Relaxed structures from a DFT study of Mo(C6H6)2 adsorbed on TiN(111), with a full layer of NH in the places of the next N

They can include metastable forms and reference structures, such as a clean host or a free molecule. Learned potentials proposed many of the starting structures, and made any amorphous part.

A slab (C12H24MoN48O12Ti48), relaxed in r2SCAN+rVV10 with the first 48 atoms held:
145
Lattice="10.3475 0 0 -5.1737 8.9612 0 0 0 31" pbc="T T F"
O 1.725 0 5
O 6.898 0 5
O -0.862 1.494 5
O 4.311 1.494 5
O 1.725 2.987 5
O 6.898 2.987 5
O -0.862 4.481 5
O 4.311 4.481 5
O -3.449 5.974 5
O 1.725 5.974 5
O -0.862 7.468 5
O 4.311 7.468 5
Ti 3.449 0 5.95
Ti 8.623 0 5.95
Ti 0.862 1.494 5.95
Ti 6.036 1.494 5.95
Ti -1.725 2.987 5.95
Ti 3.449 2.987 5.95
Ti 0.862 4.481 5.95
Ti 6.036 4.481 5.95
Ti -1.725 5.974 5.95
Ti 3.449 5.974 5.95
Ti -4.311 7.468 5.95
Ti 0.862 7.468 5.95
N 0 0 7.17
N 5.174 0 7.17
N 2.587 1.494 7.17
N 7.761 1.494 7.17
N 0 2.987 7.17
N 5.174 2.987 7.17
N -2.587 4.481 7.17
N 2.587 4.481 7.17
N 0 5.974 7.17
N 5.174 5.974 7.17
N -2.587 7.468 7.17
N 2.587 7.468 7.17
Ti 1.725 0 8.389
Ti 6.898 0 8.389
Ti -0.862 1.494 8.389
Ti 4.311 1.494 8.389
Ti 1.725 2.987 8.389
Ti 6.898 2.987 8.389
Ti -0.862 4.481 8.389
Ti 4.311 4.481 8.389
Ti -3.449 5.974 8.389
Ti 1.725 5.974 8.389
Ti -0.862 7.468 8.389
Ti 4.311 7.468 8.389
N 3.447 0 9.61
N 8.625 0 9.613
N 0.861 1.493 9.613
N 6.037 1.494 9.608
N -1.724 2.986 9.611
N 3.448 2.988 9.61
N 0.862 4.48 9.611
N 6.036 4.482 9.611
N -1.726 5.974 9.609
N 3.45 5.975 9.612
N -4.313 7.469 9.613
N 0.863 7.468 9.608
Ti -0.001 0.001 10.85
Ti 5.175 0.001 10.824
Ti 2.588 1.496 10.835
Ti 7.76 1.497 10.836
Ti -0.001 2.986 10.841
Ti 5.174 2.986 10.828
Ti -2.586 4.483 10.833
Ti 2.587 4.48 10.835
Ti -0.001 5.978 10.829
Ti 5.173 5.977 10.841
Ti -2.585 7.468 10.834
Ti 2.586 7.466 10.836
N 6.898 0.001 12.045
N 4.312 1.496 12.044
N 6.9 2.988 12.048
N -0.864 4.481 12.05
N 4.31 4.482 12.05
N 1.726 5.975 12.049
N -0.862 7.467 12.044
N 1.722 0.001 12.056
N -0.862 1.495 12.063
N 1.725 2.985 12.054
N -3.449 5.977 12.053
N 4.311 7.468 12.063
Ti 3.449 0.003 13.263
Ti 8.63 0.005 13.296
Ti 0.87 1.502 13.307
Ti 6.026 1.494 13.269
Ti -1.722 2.981 13.297
Ti 3.45 3.002 13.284
Ti 0.868 4.495 13.271
Ti 6.041 4.475 13.271
Ti -1.723 5.967 13.284
Ti 3.452 5.989 13.299
Ti -4.304 7.468 13.306
Ti 0.852 7.475 13.269
N 0.006 0.001 14.367
N 5.171 0.002 14.352
N 2.594 1.496 14.355
N 7.751 1.491 14.356
N 0.004 2.997 14.354
N 5.173 2.987 14.353
N 2.588 4.486 14.359
N 7.761 4.477 14.359
N -0.001 5.978 14.354
N 5.178 5.967 14.353
N -2.58 7.468 14.355
N 2.578 7.473 14.356
H 7.61 1.447 15.359
H 2.685 1.453 15.364
H 5.174 2.982 15.368
H 0.027 3.094 15.362
H 2.578 4.478 15.374
H 7.75 4.467 15.374
H 5.204 5.851 15.36
H -0.002 5.964 15.368
H -2.491 7.491 15.365
H 2.44 7.504 15.36
H -0.021 8.954 15.367
H 5.175 8.953 15.385
H 9.187 1.778 16.46
H 4.014 7.157 16.46
H 1.289 1.791 16.832
H -3.884 7.145 16.836
C -0.779 1.786 17.474
C 4.395 7.152 17.475
C 0.622 1.789 17.688
C 5.796 7.147 17.691
H 7.611 1.759 18.417
H 2.436 7.181 18.415
C 8.683 1.771 18.579
C 3.508 7.168 18.579
Mo 4.916 8.95 18.78
C 1.14 1.776 19.006
C -4.035 7.162 19.01
H 2.212 1.769 19.169
H -2.964 7.168 19.174
C 9.2 1.759 19.899
C 4.023 7.181 19.9
C 0.254 1.76 20.112
C 5.424 7.179 20.114
H 8.524 1.736 20.745
H 3.346 7.206 20.745
H 0.648 1.739 21.121
H 5.817 7.202 21.124

A slab (C12H24MoN48O12Ti48), relaxed in r2SCAN+rVV10 with the first 48 atoms held:
145
Lattice="10.3475 0 0 -5.1737 8.9612 0 0 0 31" pbc="T T F"
O 1.725 0 5
O 6.898 0 5
O -0.862 1.494 5
O 4.311 1.494 5
O 1.725 2.987 5
O 6.898 2.987 5
O -0.862 4.481 5
O 4.311 4.481 5
O -3.449 5.974 5
O 1.725 5.974 5
O -0.862 7.468 5
O 4.311 7.468 5
Ti 3.449 0 5.95
Ti 8.623 0 5.95
Ti 0.862 1.494 5.95
Ti 6.036 1.494 5.95
Ti -1.725 2.987 5.95
Ti 3.449 2.987 5.95
Ti 0.862 4.481 5.95
Ti 6.036 4.481 5.95
Ti -1.725 5.974 5.95
Ti 3.449 5.974 5.95
Ti -4.311 7.468 5.95
Ti 0.862 7.468 5.95
N 0 0 7.17
N 5.174 0 7.17
N 2.587 1.494 7.17
N 7.761 1.494 7.17
N 0 2.987 7.17
N 5.174 2.987 7.17
N -2.587 4.481 7.17
N 2.587 4.481 7.17
N 0 5.974 7.17
N 5.174 5.974 7.17
N -2.587 7.468 7.17
N 2.587 7.468 7.17
Ti 1.725 0 8.389
Ti 6.898 0 8.389
Ti -0.862 1.494 8.389
Ti 4.311 1.494 8.389
Ti 1.725 2.987 8.389
Ti 6.898 2.987 8.389
Ti -0.862 4.481 8.389
Ti 4.311 4.481 8.389
Ti -3.449 5.974 8.389
Ti 1.725 5.974 8.389
Ti -0.862 7.468 8.389
Ti 4.311 7.468 8.389
N 3.448 0.001 9.612
N 8.624 0 9.608
N 0.864 1.494 9.612
N 6.035 1.494 9.61
N -1.723 2.987 9.609
N 3.449 2.986 9.612
N 0.863 4.48 9.611
N 6.036 4.481 9.61
N -1.724 5.975 9.611
N 3.449 5.974 9.61
N -4.311 7.469 9.611
N 0.861 7.468 9.61
Ti 0.001 -0.001 10.835
Ti 5.176 0 10.836
Ti 2.587 1.495 10.846
Ti 7.763 1.495 10.826
Ti 0 2.991 10.836
Ti 5.174 2.99 10.834
Ti -2.584 4.478 10.829
Ti 2.588 4.481 10.838
Ti 0.002 5.976 10.833
Ti 5.174 5.973 10.833
Ti -2.588 7.47 10.839
Ti 2.586 7.471 10.829
N -0.861 1.495 12.048
N 6.901 2.988 12.045
N -3.45 5.974 12.047
N 1.724 5.975 12.049
N 4.313 7.467 12.046
N 1.725 8.96 12.046
N 1.725 0 12.061
N 4.31 1.494 12.055
N 1.726 2.988 12.059
N -0.86 4.479 12.05
N 4.312 4.479 12.053
N -0.861 7.47 12.053
Ti 3.454 0.001 13.304
Ti 8.614 0.005 13.266
Ti 0.867 1.494 13.294
Ti 6.038 1.497 13.265
Ti 3.459 2.996 13.301
Ti 8.62 2.987 13.283
Ti 0.866 4.475 13.29
Ti 6.04 4.495 13.279
Ti -1.717 5.969 13.27
Ti 3.455 5.985 13.274
Ti -4.309 7.478 13.292
Ti 0.864 7.464 13.288
N -2.584 7.458 14.35
N 5.18 0.001 14.356
N 10.339 0.001 14.353
N 2.592 1.495 14.362
N 7.759 1.493 14.354
N -0.003 2.984 14.36
N 5.184 2.989 14.353
N -2.587 4.481 14.354
N 2.589 4.488 14.353
N 0.002 5.971 14.357
N 5.176 5.979 14.356
N 2.588 7.47 14.355
H 5.231 0.049 15.368
H 2.592 1.508 15.379
H 7.75 1.475 15.368
H -0.04 2.936 15.372
H 5.311 2.971 15.359
H 7.76 4.478 15.369
H 2.578 4.582 15.362
H -0.013 5.961 15.372
H 5.164 5.965 15.371
H -2.579 7.339 15.356
H 2.587 7.457 15.37
H 5.018 8.947 15.356
H -3.624 8.875 16.328
H 3.664 3.13 16.418
H -1.272 8.344 16.932
H 1.296 3.629 16.995
C -3.349 8.784 17.372
C 3.366 3.175 17.458
C -2.007 8.486 17.717
C 2.017 3.457 17.787
H 10.184 0.266 18.127
H 5.34 2.703 18.23
C 0.86 0.023 18.39
C 4.312 2.933 18.485
Mo 2.583 1.47 18.761
C 1.613 3.497 19.144
C -1.628 8.388 19.078
H -0.599 8.174 19.341
H 0.578 3.699 19.396
C 3.909 2.975 19.842
C -3.937 8.884 19.752
C -2.595 8.585 20.095
C 2.56 3.258 20.171
H 0.503 0.089 20.532
H 4.628 2.777 20.628
H -2.304 8.524 21.137
H 2.248 3.275 21.209

A slab (C12H24MoN48O12Ti48), relaxed in rev-vdW-DF2 with the first 48 atoms held:
145
Lattice="10.362 0 0 -5.181 8.9737 0 0 0 31.0434" pbc="T T F"
O 1.727 0 5.007
O 6.908 0 5.007
O -0.863 1.496 5.007
O 4.317 1.496 5.007
O 1.727 2.991 5.007
O 6.908 2.991 5.007
O -0.863 4.487 5.007
O 4.317 4.487 5.007
O -3.454 5.982 5.007
O 1.727 5.982 5.007
O -0.863 7.479 5.007
O 4.317 7.479 5.007
Ti 3.454 0 5.958
Ti 8.635 0 5.958
Ti 0.863 1.496 5.958
Ti 6.045 1.496 5.958
Ti -1.727 2.991 5.958
Ti 3.454 2.991 5.958
Ti 0.863 4.487 5.958
Ti 6.045 4.487 5.958
Ti -1.727 5.982 5.958
Ti 3.454 5.982 5.958
Ti -4.317 7.479 5.958
Ti 0.863 7.479 5.958
N 0 0 7.18
N 5.181 0 7.18
N 2.591 1.496 7.18
N 7.772 1.496 7.18
N 0 2.991 7.18
N 5.181 2.991 7.18
N -2.591 4.487 7.18
N 2.591 4.487 7.18
N 0 5.982 7.18
N 5.181 5.982 7.18
N -2.591 7.479 7.18
N 2.591 7.479 7.18
Ti 1.727 0 8.401
Ti 6.908 0 8.401
Ti -0.863 1.496 8.401
Ti 4.317 1.496 8.401
Ti 1.727 2.991 8.401
Ti 6.908 2.991 8.401
Ti -0.863 4.487 8.401
Ti 4.317 4.487 8.401
Ti -3.454 5.982 8.401
Ti 1.727 5.982 8.401
Ti -0.863 7.479 8.401
Ti 4.317 7.479 8.401
N 3.453 0.001 9.623
N 8.637 0.001 9.626
N 0.863 1.495 9.626
N 6.046 1.497 9.622
N -1.726 2.991 9.624
N 3.453 2.993 9.623
N 0.864 4.486 9.624
N 6.045 4.489 9.624
N -1.728 5.983 9.623
N 3.455 5.984 9.624
N -4.318 7.479 9.626
N 0.865 7.479 9.622
Ti 5.183 0.002 10.841
Ti 5.182 2.991 10.845
Ti -2.589 4.489 10.849
Ti 0 5.986 10.845
Ti 0 0.002 10.863
Ti 2.592 1.499 10.851
Ti 7.772 1.499 10.852
Ti 0 2.992 10.856
Ti 2.592 4.487 10.85
Ti 5.181 5.985 10.856
Ti -2.589 7.479 10.85
Ti 2.591 7.478 10.852
N 1.725 0.001 12.071
N 6.909 0.001 12.062
N -0.863 1.497 12.077
N 4.318 1.498 12.061
N 1.728 2.991 12.069
N 6.91 2.992 12.065
N -0.865 4.487 12.066
N 4.316 4.488 12.066
N -3.453 5.985 12.069
N 1.729 5.984 12.065
N -0.863 7.478 12.061
N 4.318 7.479 12.077
Ti 3.454 0.003 13.281
Ti 8.64 0.003 13.31
Ti 0.871 1.503 13.317
Ti 6.035 1.495 13.286
Ti 3.455 3.004 13.299
Ti 8.637 2.985 13.31
Ti 0.869 4.499 13.288
Ti 6.05 4.481 13.289
Ti -1.726 5.976 13.297
Ti 3.457 5.995 13.31
Ti -4.311 7.478 13.319
Ti 0.854 7.484 13.286
N 0.005 0.001 14.391
N 5.179 0.001 14.379
N 2.596 1.498 14.381
N 7.764 1.493 14.383
N 0.003 2.999 14.378
N 5.181 2.991 14.38
N -2.59 4.484 14.385
N 2.591 4.492 14.385
N 0 5.985 14.38
N 5.184 5.976 14.379
N -2.584 7.478 14.38
N 2.583 7.482 14.382
H 0.003 0.004 15.417
H 2.675 1.457 15.4
H 7.648 1.457 15.399
H 5.181 2.984 15.405
H 0.022 3.089 15.397
H 2.583 4.486 15.409
H 7.763 4.478 15.409
H 5.201 5.878 15.397
H -0.002 5.975 15.404
H -2.499 7.495 15.4
H 2.461 7.498 15.398
H -0.016 8.966 15.403
H 9.185 1.821 16.624
H 4.016 7.215 16.607
H 1.308 1.833 16.895
H -3.865 7.202 16.889
C -0.745 1.824 17.627
C 4.442 7.206 17.612
C 0.67 1.827 17.781
C 5.855 7.201 17.773
H 2.51 7.234 18.631
H 7.69 1.789 18.655
C 8.777 1.803 18.773
C 3.596 7.22 18.755
Mo 10.196 0.024 18.907
C 1.245 1.808 19.081
C -3.937 7.212 19.075
H 2.331 1.8 19.199
H -2.851 7.219 19.197
C -1.011 1.784 20.074
C 4.165 7.229 20.058
C 0.404 1.786 20.228
C 5.579 7.226 20.218
H 3.516 7.252 20.937
H 8.706 1.755 20.955
H 0.843 1.759 21.228
H 6.014 7.246 21.22

A slab (C12H24MoN48O12Ti48), relaxed in vdW-DF2 with the first 48 atoms held:
145
Lattice="10.6041 0 0 -5.3021 9.1834 0 0 0 31.7688" pbc="T T F"
O 1.768 0 5.124
O 7.069 0 5.124
O -0.883 1.531 5.124
O 4.418 1.531 5.124
O 1.768 3.061 5.124
O 7.069 3.061 5.124
O -0.883 4.592 5.124
O 4.418 4.592 5.124
O -3.535 6.122 5.124
O 1.768 6.122 5.124
O -0.883 7.653 5.124
O 4.418 7.653 5.124
Ti 3.534 0 6.098
Ti 8.837 0 6.098
Ti 0.883 1.531 6.098
Ti 6.186 1.531 6.098
Ti -1.768 3.061 6.098
Ti 3.534 3.061 6.098
Ti 0.883 4.592 6.098
Ti 6.186 4.592 6.098
Ti -1.768 6.122 6.098
Ti 3.534 6.122 6.098
Ti -4.418 7.653 6.098
Ti 0.883 7.653 6.098
N 0 0 7.348
N 5.302 0 7.348
N 2.651 1.531 7.348
N 7.953 1.531 7.348
N 0 3.061 7.348
N 5.302 3.061 7.348
N -2.651 4.592 7.348
N 2.651 4.592 7.348
N 0 6.122 7.348
N 5.302 6.122 7.348
N -2.651 7.653 7.348
N 2.651 7.653 7.348
Ti 1.768 0 8.597
Ti 7.069 0 8.597
Ti -0.883 1.531 8.597
Ti 4.418 1.531 8.597
Ti 1.768 3.061 8.597
Ti 7.069 3.061 8.597
Ti -0.883 4.592 8.597
Ti 4.418 4.592 8.597
Ti -3.535 6.122 8.597
Ti 1.768 6.122 8.597
Ti -0.883 7.653 8.597
Ti 4.418 7.653 8.597
N 3.534 0 9.847
N 8.838 0 9.849
N 0.883 1.53 9.849
N 6.186 1.531 9.846
N -1.766 3.061 9.848
N 3.534 3.062 9.847
N 0.884 4.591 9.848
N 6.186 4.593 9.847
N -1.768 6.122 9.847
N 3.535 6.123 9.848
N -4.419 7.654 9.849
N 0.884 7.653 9.846
Ti 0.001 0.002 11.113
Ti 5.304 0.001 11.096
Ti 2.653 1.534 11.104
Ti 7.953 1.534 11.104
Ti -0.001 3.061 11.108
Ti 5.302 3.06 11.098
Ti -2.65 4.595 11.101
Ti 2.652 4.592 11.102
Ti 0 6.127 11.1
Ti 5.302 6.124 11.105
Ti -2.649 7.652 11.103
Ti 2.65 7.651 11.105
N 1.766 0 12.349
N 7.069 -0.001 12.343
N 4.418 1.532 12.342
N 1.768 3.06 12.348
N 7.07 3.061 12.343
N -0.885 4.593 12.345
N 4.417 4.591 12.344
N -3.534 6.123 12.347
N 1.768 6.123 12.345
N -0.883 7.652 12.343
N -0.884 1.531 12.354
N 4.418 7.652 12.352
Ti 3.534 0.002 13.601
Ti 8.842 0.005 13.621
Ti 0.888 1.536 13.631
Ti 6.178 1.531 13.603
Ti -1.764 3.057 13.622
Ti 3.535 3.071 13.618
Ti 0.889 4.602 13.604
Ti 6.19 4.587 13.603
Ti -1.766 6.116 13.616
Ti 3.538 6.133 13.622
Ti -4.412 7.652 13.625
Ti 0.879 7.659 13.611
N 5.3 0.001 14.694
N 2.654 1.531 14.697
N 7.946 1.529 14.693
N 0.002 3.068 14.692
N 5.302 3.061 14.694
N 2.652 4.595 14.698
N 7.953 4.588 14.697
N -0.001 6.123 14.695
N 5.304 6.117 14.689
N -2.647 7.652 14.695
N 2.647 7.656 14.698
N -5.299 9.182 14.7
H 5.291 -0.001 15.713
H 2.695 1.506 15.715
H 7.862 1.517 15.709
H 0.011 3.133 15.708
H 5.304 3.058 15.713
H 2.643 4.59 15.718
H 7.944 4.582 15.717
H 5.316 6.039 15.704
H 0.001 6.116 15.715
H -2.595 7.669 15.712
H 2.602 7.677 15.716
H 5.306 9.155 15.72
H 9.484 1.684 16.984
H 4.068 7.068 17.232
H -4.038 7.253 17.238
H 1.332 1.888 17.428
C -0.761 1.723 18.004
C 4.603 7.13 18.172
C 6.025 7.237 18.175
C 0.637 1.837 18.258
H 7.861 1.57 18.897
C 8.924 1.656 19.091
H 2.807 7.027 19.399
C 3.887 7.109 19.403
C -3.874 7.324 19.41
H -2.794 7.405 19.412
Mo 5.167 9.085 19.362
C 1.117 1.883 19.598
H 2.179 1.969 19.791
C 9.403 1.702 20.432
C 4.592 7.197 20.638
C 6.014 7.305 20.642
C 0.198 1.815 20.685
H 8.706 1.65 21.259
H 4.049 7.183 21.574
H -4.054 7.372 21.58
H 0.563 1.848 21.704
